Relaxed crystal structures

AlSbCl8 (Cmcm), relaxed in r2SCAN+rVV10:
{"group": "Cmcm", "cell": {"a": 7.725, "b": 17.263, "c": 8.209}, "sites": [["Al", "4c", 0, 0.184, 0.25], ["Sb", "4c", 0, 0.389, 0.25], ["Cl", "8f", 0, 0.1207, 0.0337], ["Cl", "8f", 0, 0.371, 0.5326], ["Cl", "8g", 0.2152, 0.2705, 0.25], ["Cl", "8g", 0.2296, 0.4742, 0.25]]}

In3AlP4 (I-42m), relaxed in r2SCAN+rVV10:
{"group": "I-42m", "cell": {"a": 5.777, "c": 11.539}, "sites": [["Al", "2a", 0, 0, 0], ["In", "2b", 0, 0, 0.5], ["In", "4d", 0, 0.5, 0.25], ["P", "8i", 0.2365, 0.2365, 0.1194]]}
